Relaxed structures from a DFT study of Mo(H2O)(NH) adsorbed on Mo/N-terminated β-Mo2N(001)

They can include metastable forms and reference structures, such as a clean host or a free molecule. Learned potentials proposed many of the starting structures, and made any amorphous part.

A slab (H3Mo73N37O), relaxed in rev-vdW-DF2 with the first 72 atoms held:
114
Lattice="12.0037 0 0 -3.0009 9.0027 0 0 0 27.5" pbc="T T F"
Mo 1.511 1.5 6
Mo 7.512 1.5 6
Mo -1.49 4.501 6
Mo 4.511 4.501 6
Mo 1.51 7.502 6
Mo 7.512 7.502 6
N 0.01 0 6.094
N 6.012 0 6.094
N 3.011 3.001 6.094
N 9.013 3.001 6.094
N 0.01 6.002 6.094
N 6.012 6.002 6.094
Mo 4.511 1.5 6.189
Mo 10.513 1.5 6.189
Mo 1.511 4.501 6.189
Mo 7.512 4.501 6.189
Mo -1.49 7.502 6.189
Mo 4.511 7.502 6.189
Mo 3.011 0 7.997
Mo 9.013 0 7.997
Mo 0.01 3.001 7.997
Mo 6.012 3.001 7.997
Mo 3.011 6.002 7.997
Mo 9.013 6.002 7.997
N 1.511 1.5 8.091
N 7.512 1.5 8.091
N -1.49 4.501 8.091
N 4.511 4.501 8.091
N 1.51 7.502 8.091
N 7.512 7.502 8.091
Mo 0.01 0 8.185
Mo 6.012 0 8.185
Mo 3.011 3.001 8.185
Mo 9.013 3.001 8.185
Mo 0.01 6.002 8.185
Mo 6.012 6.002 8.185
Mo 4.511 1.5 9.993
Mo 10.513 1.5 9.993
Mo 1.511 4.501 9.993
Mo 7.512 4.501 9.993
Mo -1.49 7.502 9.993
Mo 4.511 7.502 9.993
N 3.011 0 10.088
N 9.013 0 10.088
N 0.01 3.001 10.088
N 6.012 3.001 10.088
N 3.011 6.002 10.088
N 9.013 6.002 10.088
Mo 1.511 1.5 10.182
Mo 7.512 1.5 10.182
Mo -1.49 4.501 10.182
Mo 4.511 4.501 10.182
Mo 1.51 7.502 10.182
Mo 7.512 7.502 10.182
Mo 0.01 0 11.99
Mo 6.012 0 11.99
Mo 3.011 3.001 11.99
Mo 9.013 3.001 11.99
Mo 0.01 6.002 11.99
Mo 6.012 6.002 11.99
N 4.511 1.5 12.084
N 10.513 1.5 12.084
N 1.511 4.501 12.084
N 7.512 4.501 12.084
N -1.49 7.502 12.084
N 4.511 7.502 12.084
Mo 3.011 0 12.178
Mo 9.013 0 12.178
Mo 0.01 3.001 12.178
Mo 6.012 3.001 12.178
Mo 3.011 6.002 12.178
Mo 9.013 6.002 12.178
N 0.009 0.017 14.032
N 6.006 0.005 14.046
N 0.014 5.998 14.05
N 3.015 2.996 14.067
N 8.994 3.015 14.053
Mo -1.444 4.504 14.142
N 6.012 6.009 14.053
Mo 1.505 7.511 14.084
Mo 7.515 7.512 14.133
Mo 1.528 1.463 14.173
Mo 7.498 1.497 14.161
Mo 10.496 1.532 14.243
Mo 7.432 4.443 14.227
Mo 4.527 4.49 14.164
Mo -1.465 7.545 14.227
Mo 4.528 1.516 14.266
Mo 1.484 4.495 14.271
Mo 4.512 7.504 14.255
Mo 6.089 0.031 16.047
Mo 9.008 0.009 15.988
Mo -0.008 3.003 16.006
Mo 6.008 3.004 15.988
Mo 9.003 3.014 16.043
Mo 3.034 5.977 15.972
Mo 9.007 6.004 16.04
Mo 0.079 0.077 16.105
Mo 2.985 3.022 16.057
Mo 5.946 5.991 16.058
Mo -0.08 6.098 16.14
Mo -0.038 8.846 16.103
N 1.635 7.489 16.151
N 7.428 7.521 16.24
N -1.477 4.444 16.313
N 7.524 1.546 16.35
N 1.543 1.56 16.354
N 4.51 4.465 16.356
Mo -2.26 7.43 17.818
N -0.328 7.391 17.842
H 0.372 7.469 18.586
H 7.55 6.561 18.914
H 7.564 8.107 19.146
O 8.098 7.294 19.284

A slab (H3Mo73N37O), relaxed in rev-vdW-DF2 with the first 72 atoms held:
114
Lattice="12.0037 0 0 -3.0009 9.0027 0 0 0 27.5" pbc="T T F"
Mo 1.511 1.5 6
Mo 7.512 1.5 6
Mo -1.49 4.501 6
Mo 4.511 4.501 6
Mo 1.51 7.502 6
Mo 7.512 7.502 6
N 0.01 0 6.094
N 6.012 0 6.094
N 3.011 3.001 6.094
N 9.013 3.001 6.094
N 0.01 6.002 6.094
N 6.012 6.002 6.094
Mo 4.511 1.5 6.189
Mo 10.513 1.5 6.189
Mo 1.511 4.501 6.189
Mo 7.512 4.501 6.189
Mo -1.49 7.502 6.189
Mo 4.511 7.502 6.189
Mo 3.011 0 7.997
Mo 9.013 0 7.997
Mo 0.01 3.001 7.997
Mo 6.012 3.001 7.997
Mo 3.011 6.002 7.997
Mo 9.013 6.002 7.997
N 1.511 1.5 8.091
N 7.512 1.5 8.091
N -1.49 4.501 8.091
N 4.511 4.501 8.091
N 1.51 7.502 8.091
N 7.512 7.502 8.091
Mo 0.01 0 8.185
Mo 6.012 0 8.185
Mo 3.011 3.001 8.185
Mo 9.013 3.001 8.185
Mo 0.01 6.002 8.185
Mo 6.012 6.002 8.185
Mo 4.511 1.5 9.993
Mo 10.513 1.5 9.993
Mo 1.511 4.501 9.993
Mo 7.512 4.501 9.993
Mo -1.49 7.502 9.993
Mo 4.511 7.502 9.993
N 3.011 0 10.088
N 9.013 0 10.088
N 0.01 3.001 10.088
N 6.012 3.001 10.088
N 3.011 6.002 10.088
N 9.013 6.002 10.088
Mo 1.511 1.5 10.182
Mo 7.512 1.5 10.182
Mo -1.49 4.501 10.182
Mo 4.511 4.501 10.182
Mo 1.51 7.502 10.182
Mo 7.512 7.502 10.182
Mo 0.01 0 11.99
Mo 6.012 0 11.99
Mo 3.011 3.001 11.99
Mo 9.013 3.001 11.99
Mo 0.01 6.002 11.99
Mo 6.012 6.002 11.99
N 4.511 1.5 12.084
N 10.513 1.5 12.084
N 1.511 4.501 12.084
N 7.512 4.501 12.084
N -1.49 7.502 12.084
N 4.511 7.502 12.084
Mo 3.011 0 12.178
Mo 9.013 0 12.178
Mo 0.01 3.001 12.178
Mo 6.012 3.001 12.178
Mo 3.011 6.002 12.178
Mo 9.013 6.002 12.178
N 8.995 3.012 14.029
N 6.01 0.002 14.052
Mo 1.529 1.468 14.121
Mo 7.516 1.525 14.129
N 3.018 2.999 14.054
N 0.019 5.984 14.054
N 5.997 6.027 14.05
Mo 7.526 7.515 14.15
N -2.979 8.996 14.066
Mo 10.495 1.504 14.229
Mo 1.549 4.532 14.249
Mo 4.497 4.512 14.158
Mo 7.506 4.528 14.25
Mo 10.487 4.488 14.155
Mo 1.521 7.491 14.159
Mo 4.508 1.495 14.26
Mo -1.481 7.487 14.254
Mo 4.472 7.473 14.255
Mo 0.032 2.958 16.04
Mo 5.998 3.006 15.979
Mo 3.011 6.001 15.99
Mo 6.028 5.964 16.04
Mo 9.024 6.018 15.997
Mo 0.01 8.993 15.99
Mo 2.987 8.99 16.046
Mo 9.034 0.012 16.092
Mo 11.946 0.097 16.096
Mo 9.084 2.927 16.13
Mo 3.031 3.012 16.053
Mo 0.02 6.011 16.052
N 1.575 1.483 16.258
N 7.432 1.528 16.255
N -1.488 4.549 16.3
N 4.504 4.52 16.342
N 1.519 7.487 16.342
N 7.527 7.466 16.282
Mo 10.422 1.768 17.848
N 9.331 0.246 18.113
H 6.413 8.44 18.744
H -0.324 3.745 18.905
H 10.18 4.119 19.136
O 10.841 3.417 19.314

A slab (H3Mo73N37O), relaxed in rev-vdW-DF2 with the first 72 atoms held:
114
Lattice="12.0037 0 0 -3.0009 9.0027 0 0 0 27.5" pbc="T T F"
Mo 1.511 1.5 6
Mo 7.512 1.5 6
Mo -1.49 4.501 6
Mo 4.511 4.501 6
Mo 1.51 7.502 6
Mo 7.512 7.502 6
N 0.01 0 6.094
N 6.012 0 6.094
N 3.011 3.001 6.094
N 9.013 3.001 6.094
N 0.01 6.002 6.094
N 6.012 6.002 6.094
Mo 4.511 1.5 6.189
Mo 10.513 1.5 6.189
Mo 1.511 4.501 6.189
Mo 7.512 4.501 6.189
Mo -1.49 7.502 6.189
Mo 4.511 7.502 6.189
Mo 3.011 0 7.997
Mo 9.013 0 7.997
Mo 0.01 3.001 7.997
Mo 6.012 3.001 7.997
Mo 3.011 6.002 7.997
Mo 9.013 6.002 7.997
N 1.511 1.5 8.091
N 7.512 1.5 8.091
N -1.49 4.501 8.091
N 4.511 4.501 8.091
N 1.51 7.502 8.091
N 7.512 7.502 8.091
Mo 0.01 0 8.185
Mo 6.012 0 8.185
Mo 3.011 3.001 8.185
Mo 9.013 3.001 8.185
Mo 0.01 6.002 8.185
Mo 6.012 6.002 8.185
Mo 4.511 1.5 9.993
Mo 10.513 1.5 9.993
Mo 1.511 4.501 9.993
Mo 7.512 4.501 9.993
Mo -1.49 7.502 9.993
Mo 4.511 7.502 9.993
N 3.011 0 10.088
N 9.013 0 10.088
N 0.01 3.001 10.088
N 6.012 3.001 10.088
N 3.011 6.002 10.088
N 9.013 6.002 10.088
Mo 1.511 1.5 10.182
Mo 7.512 1.5 10.182
Mo -1.49 4.501 10.182
Mo 4.511 4.501 10.182
Mo 1.51 7.502 10.182
Mo 7.512 7.502 10.182
Mo 0.01 0 11.99
Mo 6.012 0 11.99
Mo 3.011 3.001 11.99
Mo 9.013 3.001 11.99
Mo 0.01 6.002 11.99
Mo 6.012 6.002 11.99
N 4.511 1.5 12.084
N 10.513 1.5 12.084
N 1.511 4.501 12.084
N 7.512 4.501 12.084
N -1.49 7.502 12.084
N 4.511 7.502 12.084
Mo 3.011 0 12.178
Mo 9.013 0 12.178
Mo 0.01 3.001 12.178
Mo 6.012 3.001 12.178
Mo 3.011 6.002 12.178
Mo 9.013 6.002 12.178
N 3.014 3.001 14.048
N 0.026 5.986 14.045
N 6.014 0.009 14.057
Mo 1.519 1.47 14.127
N 9.001 3.014 14.057
Mo 10.484 4.505 14.13
N 6.006 6.024 14.053
N -2.974 8.993 14.057
Mo 7.502 1.537 14.165
Mo 10.524 1.51 14.232
Mo 1.564 4.543 14.247
Mo 4.504 4.51 14.153
Mo 1.527 7.492 14.152
Mo 7.542 7.502 14.166
Mo 4.514 1.5 14.259
Mo 7.513 4.523 14.252
Mo -1.49 7.486 14.252
Mo 4.46 7.461 14.25
Mo 3.015 0 15.983
Mo 3.039 2.999 16.042
Mo 6.014 3.007 15.991
Mo 0.003 6.031 16.035
Mo 3.023 6.012 15.993
Mo 9.017 6.005 15.989
Mo 6.001 9.002 15.964
Mo 11.899 0.089 16.128
Mo 9.111 2.898 16.125
Mo 0.018 3.001 16.074
Mo 5.99 5.961 16.053
Mo 2.968 8.974 16.062
N 1.566 1.463 16.252
N 7.45 1.502 16.289
N -1.512 4.55 16.259
N 4.495 4.498 16.336
N 1.505 7.479 16.338
N 7.495 7.451 16.295
Mo 10.521 1.504 17.88
N -0.176 2.803 18.099
H 7.968 0.101 18.336
O 5.956 8.965 18.342
H 6.1 7.978 18.363
H 0.314 3.274 18.865

A slab (H3Mo73N37O), relaxed in rev-vdW-DF2 with the first 72 atoms held:
114
Lattice="12.0037 0 0 -3.0009 9.0027 0 0 0 27.5" pbc="T T F"
Mo 1.511 1.5 6
Mo 7.512 1.5 6
Mo -1.49 4.501 6
Mo 4.511 4.501 6
Mo 1.51 7.502 6
Mo 7.512 7.502 6
N 0.01 0 6.094
N 6.012 0 6.094
N 3.011 3.001 6.094
N 9.013 3.001 6.094
N 0.01 6.002 6.094
N 6.012 6.002 6.094
Mo 4.511 1.5 6.189
Mo 10.513 1.5 6.189
Mo 1.511 4.501 6.189
Mo 7.512 4.501 6.189
Mo -1.49 7.502 6.189
Mo 4.511 7.502 6.189
Mo 3.011 0 7.997
Mo 9.013 0 7.997
Mo 0.01 3.001 7.997
Mo 6.012 3.001 7.997
Mo 3.011 6.002 7.997
Mo 9.013 6.002 7.997
N 1.511 1.5 8.091
N 7.512 1.5 8.091
N -1.49 4.501 8.091
N 4.511 4.501 8.091
N 1.51 7.502 8.091
N 7.512 7.502 8.091
Mo 0.01 0 8.185
Mo 6.012 0 8.185
Mo 3.011 3.001 8.185
Mo 9.013 3.001 8.185
Mo 0.01 6.002 8.185
Mo 6.012 6.002 8.185
Mo 4.511 1.5 9.993
Mo 10.513 1.5 9.993
Mo 1.511 4.501 9.993
Mo 7.512 4.501 9.993
Mo -1.49 7.502 9.993
Mo 4.511 7.502 9.993
N 3.011 0 10.088
N 9.013 0 10.088
N 0.01 3.001 10.088
N 6.012 3.001 10.088
N 3.011 6.002 10.088
N 9.013 6.002 10.088
Mo 1.511 1.5 10.182
Mo 7.512 1.5 10.182
Mo -1.49 4.501 10.182
Mo 4.511 4.501 10.182
Mo 1.51 7.502 10.182
Mo 7.512 7.502 10.182
Mo 0.01 0 11.99
Mo 6.012 0 11.99
Mo 3.011 3.001 11.99
Mo 9.013 3.001 11.99
Mo 0.01 6.002 11.99
Mo 6.012 6.002 11.99
N 4.511 1.5 12.084
N 10.513 1.5 12.084
N 1.511 4.501 12.084
N 7.512 4.501 12.084
N -1.49 7.502 12.084
N 4.511 7.502 12.084
Mo 3.011 0 12.178
Mo 9.013 0 12.178
Mo 0.01 3.001 12.178
Mo 6.012 3.001 12.178
Mo 3.011 6.002 12.178
Mo 9.013 6.002 12.178
N 3.008 3.001 14.047
N 6.008 6.003 14.028
N 6.01 0.003 14.055
Mo 7.532 1.483 14.128
N 9.018 2.995 14.052
Mo 4.487 4.552 14.062
N 0.012 5.999 14.064
N -2.974 8.988 14.059
Mo 4.441 1.427 14.225
Mo 1.517 1.497 14.167
Mo 10.486 4.507 14.175
Mo 7.563 4.553 14.237
Mo 1.508 7.514 14.163
Mo 7.515 7.468 14.156
Mo 10.509 1.473 14.253
Mo 1.53 4.512 14.259
Mo -1.477 7.498 14.272
Mo 4.529 7.499 14.266
Mo 3.019 0.001 15.992
Mo 9.018 0.004 15.99
Mo 0.012 2.991 15.98
Mo 2.99 2.965 16.046
Mo 6.003 3.021 16.049
Mo 3.015 5.995 15.98
Mo 8.995 5.964 16.032
Mo 0.005 0.037 16.051
Mo 9.039 3.102 16.111
Mo 0.051 5.992 16.056
Mo 2.986 8.967 16.057
N 7.541 1.431 16.248
N 4.444 4.521 16.193
Mo 6.131 5.962 16.158
N 1.509 1.49 16.349
N -1.42 4.518 16.338
N 7.554 7.535 16.279
N 1.495 7.508 16.351
Mo 7.226 3.706 17.89
N 6.723 5.536 18.087
H 6.177 1.538 18.842
H 7.118 6.207 18.76
H 7.687 1.435 19.245
O 6.908 2.029 19.294
